Relaxed surfaces of TiTa5C6 (C2/m)

Miller indices refer to the conventional cell with roughly a = 5.5 Å, b = 9.5 Å, c = 5.5 Å, beta = 109.6°. A slab's termination, or an adsorbate's site, needn't be the most stable one. Unless it was free, the lattice is the bulk crystal's, which may come from another functional.

A (131) slab with O added as an adsorbate (24 C, 1 O, 20 Ta and 4 Ti atoms), relaxed in r2SCAN with the first 24 atoms held:
49
Lattice="7.0239 0 0 2.8074 8.4269 0 0 0 21.5901" pbc="T T F"
C 2.805 1.403 6.163
C 5.623 2.812 6.159
C 1.406 4.219 6.176
C 4.213 5.62 6.183
C 7.024 7.017 6.179
C 9.828 8.421 6.168
Ta 3.507 3.514 6.349
Ta 6.332 4.923 6.346
Ti 2.107 6.319 6.338
Ta 4.905 7.726 6.349
Ta 4.911 0.693 6.35
Ta 0.71 2.104 6.35
C 4.898 0.709 8.388
C 0.716 2.1 8.387
C 3.507 3.492 8.386
C 6.316 4.917 8.407
C 2.108 6.321 8.384
C 4.926 7.74 8.388
Ti 2.803 1.408 8.51
Ta 5.618 2.814 8.509
Ta 1.412 4.234 8.506
Ta 4.191 5.623 8.511
Ta 7.046 7.009 8.503
Ta 2.805 8.405 8.486
Ta 4.86 0.722 10.61
Ta 0.76 2.059 10.615
Ta 3.482 3.443 10.593
Ti 6.299 4.919 10.595
Ta 2.128 6.346 10.613
Ta 4.933 7.795 10.606
C 7.013 0.001 10.715
C 2.811 1.404 10.682
C 5.63 2.823 10.711
C 8.404 4.226 10.712
C 4.229 5.613 10.703
C 7.023 7.001 10.714
Ta 4.217 5.626 12.741
Ti 7.02 0.005 12.766
Ta 5.615 2.799 12.751
Ta 8.415 4.208 12.753
Ta 7.031 7.026 12.757
C 4.929 0.693 12.898
C 7.704 2.109 12.902
C 3.509 3.523 12.925
C 6.323 4.914 12.894
C 9.128 6.326 12.896
C 4.907 7.707 12.913
Ta 2.796 1.397 13.38
O 2.79 1.398 15.106

A (131) slab (24 C, 20 Ta and 4 Ti atoms), relaxed in r2SCAN with the first 24 atoms held:
48
Lattice="7.0239 0 0 2.8074 8.4269 0 0 0 21.5901" pbc="T T F"
C 2.805 1.403 6.163
C 5.623 2.812 6.159
C 1.406 4.219 6.176
C 4.213 5.62 6.183
C 7.024 7.017 6.179
C 9.828 8.421 6.168
Ta 3.507 3.514 6.349
Ta 6.332 4.923 6.346
Ti 2.107 6.319 6.338
Ta 4.905 7.726 6.349
Ta 4.911 0.693 6.35
Ta 0.71 2.104 6.35
C 4.898 0.709 8.388
C 0.716 2.1 8.387
C 3.507 3.492 8.386
C 6.316 4.917 8.407
C 2.108 6.321 8.384
C 4.926 7.74 8.388
Ti 2.803 1.408 8.51
Ta 5.618 2.814 8.509
Ta 1.412 4.234 8.506
Ta 4.191 5.623 8.511
Ta 7.046 7.009 8.503
Ta 2.805 8.405 8.486
Ta 4.949 0.694 10.578
Ta 7.712 2.087 10.582
Ta 3.509 3.508 10.577
Ti 6.333 4.91 10.577
Ta 9.134 6.345 10.602
Ta 4.881 7.741 10.586
C 7.021 -0.001 10.717
C 2.817 1.404 10.692
C 5.618 2.831 10.712
C 8.413 4.221 10.711
C 4.234 5.611 10.711
C 7.007 7.009 10.71
Ta 2.797 1.399 12.748
Ta 5.62 2.808 12.746
Ta 8.42 4.216 12.745
Ta 4.219 5.627 12.745
Ta 7.031 7.022 12.744
Ti 7.023 0.002 12.758
C 4.915 0.702 12.908
C 7.723 2.103 12.92
C 3.507 3.509 12.935
C 6.324 4.917 12.93
C 2.107 6.326 12.927
C 4.913 7.731 12.912

A (131) slab (24 C, 20 Ta and 4 Ti atoms), relaxed in HSE06+D4 with the first 24 atoms held:
48
Lattice="7.0239 0 0 2.8074 8.4269 0 0 0 21.5901" pbc="T T F"
C 2.805 1.403 6.163
C 5.623 2.812 6.159
C 1.406 4.219 6.176
C 4.213 5.62 6.183
C 7.024 7.017 6.179
C 9.828 8.421 6.168
Ta 3.507 3.514 6.349
Ta 6.332 4.923 6.346
Ti 2.107 6.319 6.338
Ta 4.905 7.726 6.349
Ta 4.911 0.693 6.35
Ta 0.71 2.104 6.35
C 4.898 0.709 8.388
C 0.716 2.1 8.387
C 3.507 3.492 8.386
C 6.316 4.917 8.407
C 2.108 6.321 8.384
C 4.926 7.74 8.388
Ti 2.803 1.408 8.51
Ta 5.618 2.814 8.509
Ta 1.412 4.234 8.506
Ta 4.191 5.623 8.511
Ta 7.046 7.009 8.503
Ta 2.805 8.405 8.486
Ta 4.944 0.703 10.566
Ta 7.711 2.079 10.566
Ta 3.509 3.488 10.562
Ti 6.328 4.91 10.558
Ta 9.132 6.357 10.58
Ta 4.892 7.761 10.569
C 2.814 1.406 10.654
C 5.625 2.839 10.68
C 8.412 4.226 10.678
C 4.233 5.612 10.679
C 7.008 7.002 10.68
C 9.829 8.423 10.687
Ti 0.001 0.002 12.713
Ta 2.797 1.399 12.71
Ta 5.621 2.811 12.706
Ta 8.422 4.219 12.703
Ta 4.217 5.632 12.703
Ta 7.03 7.023 12.705
C 4.919 0.702 12.869
C 0.7 2.1 12.881
C 3.506 3.512 12.897
C 6.324 4.92 12.873
C 9.132 6.333 12.888
C 4.909 7.734 12.879

A (131) slab with O added as an adsorbate (24 C, 1 O, 20 Ta and 4 Ti atoms), relaxed in HSE06+D4 with the first 24 atoms held:
49
Lattice="7.0239 0 0 2.8074 8.4269 0 0 0 21.5901" pbc="T T F"
C 2.805 1.403 6.163
C 5.623 2.812 6.159
C 1.406 4.219 6.176
C 4.213 5.62 6.183
C 7.024 7.017 6.179
C 9.828 8.421 6.168
Ta 3.507 3.514 6.349
Ta 6.332 4.923 6.346
Ti 2.107 6.319 6.338
Ta 4.905 7.726 6.349
Ta 4.911 0.693 6.35
Ta 0.71 2.104 6.35
C 4.898 0.709 8.388
C 0.716 2.1 8.387
C 3.507 3.492 8.386
C 6.316 4.917 8.407
C 2.108 6.321 8.384
C 4.926 7.74 8.388
Ti 2.803 1.408 8.51
Ta 5.618 2.814 8.509
Ta 1.412 4.234 8.506
Ta 4.191 5.623 8.511
Ta 7.046 7.009 8.503
Ta 2.805 8.405 8.486
Ta 4.87 0.724 10.594
Ta 0.75 2.054 10.596
Ta 3.482 3.434 10.572
Ti 6.304 4.913 10.573
Ta 2.129 6.361 10.591
Ta 4.933 7.808 10.587
C 2.811 1.406 10.656
C 5.631 2.834 10.685
C 8.403 4.229 10.683
C 4.232 5.614 10.675
C 7.021 6.996 10.685
C 9.823 8.425 10.692
Ti 7.022 0.004 12.726
Ta 5.617 2.803 12.716
Ta 8.416 4.211 12.715
Ta 4.218 5.628 12.702
Ta 7.032 7.026 12.719
C 6.325 4.916 12.842
C 4.937 0.692 12.855
C 7.701 2.108 12.862
C 3.511 3.527 12.884
C 9.129 6.332 12.857
C 4.901 7.708 12.872
Ta 2.797 1.399 13.314
O 2.795 1.398 15.035
